Relaxed structures from a DFT study of a free-standing 0.34 nm thick (110) film of PtAl (P213); 6 atomic layers, both faces Al-terminated and cut 0.65 Å above the next Al/Pt layer

They can include metastable forms, forms that only their symmetry keeps from distorting, and reference structures, such as a clean host or a free molecule. Many lattices were held, and may come from another functional.

A film (4 Al and 4 Pt atoms), relaxed in PBEsol:
8
Lattice="4.8774 0 0 0 6.8977 0 0 0 18" pbc="T T F"
Al 1.718 1.526 7.529
Pt 4.177 1.003 8.118
Al 0.701 5.724 8.561
Pt 0.72 3.346 8.924
Pt 3.159 5.276 9.076
Al 3.14 2.898 9.439
Pt 1.739 0.721 9.882
Al 4.156 0.199 10.471

A film (4 Al and 4 Pt atoms), relaxed in r2SCAN:
8
Lattice="4.8774 0 0 0 6.8977 0 0 0 18" pbc="T T F"
Al 1.715 1.531 7.545
Pt 4.177 1.012 8.11
Al 0.699 5.727 8.577
Pt 0.724 3.36 8.923
Pt 3.163 5.262 9.077
Al 3.138 2.895 9.423
Pt 1.739 0.713 9.89
Al 4.154 0.193 10.455
